Relaxed structures: amorphous Hf65Ta25Zr10 oxide

A learned potential made each cell by melting and quenching, and DFT then relaxed it at 0 K.

A cell of the glass, with its volume free (Hf21O68Ta8Zr3), relaxed in r2SCAN+rVV10:
100
Lattice="10.6388 0 0 0 10.6388 0 0 0 10.6388" pbc="T T T"
O 5.115 1.758 0.224
Hf 5.974 6.134 0.189
O 7.577 2.091 0.598
Hf 0.637 2.955 0.633
Zr 3.213 1.133 0.674
O 9.857 7.681 0.676
O 8.824 9.992 0.683
O 7.773 5.707 0.769
Hf 0.78 6.249 1.048
Hf 3.12 8.526 1.178
O 5.157 9.166 1.152
O 2.707 6.539 1.596
O 1.622 4.364 1.724
O 1.529 1.565 1.781
Hf 3.535 4.667 1.838
O 5.804 4.217 1.967
Hf 8.466 4.405 2.003
Hf 6.036 2.18 2.128
O 9.928 2.914 2.079
O 5.5 6.651 2.137
O 7.703 8.363 2.304
Ta 9.522 8.82 2.29
O 3.079 10.417 2.285
O 3.869 2.41 2.44
O 1.057 8.488 2.441
O 10.096 5.559 2.544
O 7.761 2.604 3.032
Hf 5.915 8.643 2.965
O 9.756 10.525 3.069
O 5.888 0.322 3.174
O 3.703 8.249 3.269
Hf 2.672 1.161 3.663
Hf 9.53 1.785 3.716
O 3.653 5.189 3.722
O 7.883 5.242 3.767
Hf 5.854 5.369 3.818
O 9.572 7.801 4.011
Ta 2.076 8.36 4.104
O 5.642 3.231 4.337
O 1.239 6.597 4.307
O 0.959 1.893 4.431
Hf 9.908 5.677 4.581
O 5.902 7.265 4.56
O 7.349 9.335 4.804
O 2.286 10.072 4.936
Hf 6.226 0.398 5.135
O 9.605 3.436 5.083
O 8.157 1.157 5.183
O 4.166 1.309 5.335
Hf 2.627 5.54 5.472
O 3.013 7.549 5.732
O 2.958 3.501 5.849
O 4.814 5.295 5.826
Ta 8.707 8.465 5.81
O 5.042 9.52 5.83
O 0.743 4.903 5.946
Ta 4.91 3.256 6.044
O 10.308 9.476 5.997
O 8.823 6.529 6.102
Hf 0.927 2.853 6.272
Hf 4.985 7.461 6.344
Zr 8.286 2.598 6.637
O 6.879 4.164 6.58
O 6.19 1.804 6.734
Hf 3.415 10.375 6.877
O 10.11 1.678 7.04
O 1.932 1.143 7.088
O 6.447 6.87 7.462
O 8.166 8.769 7.545
Hf 0.286 10.535 7.531
O 9.221 4.24 7.685
O 3.338 5.887 7.799
Ta 7.605 5.469 7.859
O 0.877 6.986 7.87
O 1.907 9.35 7.913
O 4.168 8.529 7.976
O 4.525 3.255 8.137
O 1.427 3.782 8.156
O 4.635 0.394 8.355
O 7.916 1.942 8.582
Hf 0.047 5.311 8.603
Ta 2.439 7.588 8.792
O 8.985 6.522 8.874
Hf 5.926 1.782 8.969
Ta 3.131 4.318 9.024
O 9.677 10.102 9
O 6.628 4.814 9.271
O 6.849 10.569 9.595
Zr 8.644 8.403 9.665
Hf 5.193 9.314 9.702
O 1.846 5.708 9.811
O 10.279 1.757 10.021
O 6.717 7.879 9.981
Ta 8.625 0.906 10.199
O 4.11 7.495 10.182
O 2.539 2.823 10.27
O 3.298 10.043 10.316
O 1.59 8.075 10.433
O 4.261 4.855 10.515
O 10.35 4.745 10.57

A cell of the glass, with its volume free (Hf21O68Ta8Zr3), relaxed in r2SCAN+rVV10:
100
Lattice="10.778 0 0 0 10.778 0 0 0 10.778" pbc="T T T"
O 9.437 4.375 0.123
O 3.912 0.582 0.386
Hf 7.968 8.421 0.495
O 6.124 9.474 0.472
Hf 7.944 3.119 0.617
Ta 2.937 4.553 0.575
O 3.32 8.389 0.797
O 8.285 6.497 0.944
O 5.629 6.721 0.968
O 9.226 9.824 1.062
O 0.683 0.612 1.201
Hf 5.72 0.638 1.17
O 2.114 3.069 1.483
O 0.844 7.492 1.622
Ta 4.925 8.355 1.675
O 7.795 1.333 1.785
Ta 9.693 0.661 1.874
O 3.02 5.637 2.049
O 7.585 3.944 2.439
O 10.21 2.635 2.533
O 7.078 8.196 2.501
O 4.926 1.809 2.643
Hf 7.185 6.122 2.638
O 5.227 10.056 2.773
O 5.442 4.963 2.906
Ta 1.4 2.873 3.223
Ta 1.39 8.134 3.295
O 2.598 9.543 3.282
O 4.721 7.557 3.408
O 9.738 0.168 3.665
O 1.99 1.254 3.707
O 8.939 5.792 3.706
Hf 5.841 3.184 3.774
Hf 3.798 0.286 4
Hf 9.115 3.822 3.963
Hf 3.889 5.703 4.025
O 2.939 3.771 4.094
O 10.76 8.643 4.296
O 2.072 6.746 4.39
O 0.322 3.951 4.457
Hf 6.344 8.712 4.503
O 7.546 2.629 4.709
O 6.738 6.508 4.771
O 8.394 8.323 4.767
O 7.346 10.49 4.758
O 5.039 1.812 5.163
O 4.641 9.741 5.264
Ta 9.412 9.906 5.296
O 5.029 4.343 5.385
Hf 9.006 6.64 5.78
O 9.089 4.432 5.896
O 4.065 6.619 5.866
O 2.997 0.778 6.042
Hf 6.843 1.154 6.07
O 0.289 10.575 6.06
Hf 3.432 3.039 6.184
O 0.19 6.233 6.17
O 1.43 2.625 6.268
Hf 0.173 4.203 6.635
Zr 5.873 6.076 6.633
Hf 2.13 6.776 6.624
O 6.47 8.302 6.603
O 8.664 0.382 6.709
O 2.656 8.732 6.705
O 9.669 8.456 6.846
O 2.35 4.776 6.9
Ta 3.785 10.131 7.126
O 5.799 10.667 7.308
Hf 1.004 1.023 7.381
O 7.935 6.164 7.476
O 7.211 2.172 7.887
O 4.133 2.338 7.89
O 10.27 2.46 7.936
O 5.485 4.706 8.086
O 5.112 7.137 8.261
O 2.439 0.036 8.4
Ta 6.233 8.885 8.395
O 10.262 4.919 8.514
O 1.342 7.26 8.518
Hf 10.69 8.723 8.565
Hf 8.697 0.907 8.707
O 10.483 10.734 8.712
O 4.505 9.423 8.867
Hf 5.621 2.938 8.963
O 7.761 9.932 9.186
Zr 8.693 5.851 9.534
O 1.538 2.091 9.62
O 7.032 7.429 9.642
Hf 0.039 3.407 9.787
Hf 5.399 5.939 9.833
O 9.607 7.697 9.846
O 7.049 4.522 10.074
O 3.436 6.178 10.191
O 1.253 9.216 10.161
Zr 2.069 0.326 10.497
O 6.491 1.887 10.498
O 9.361 1.885 10.456
O 4.555 3.925 10.541
O 1.279 4.987 10.532
Hf 1.807 7.357 10.619
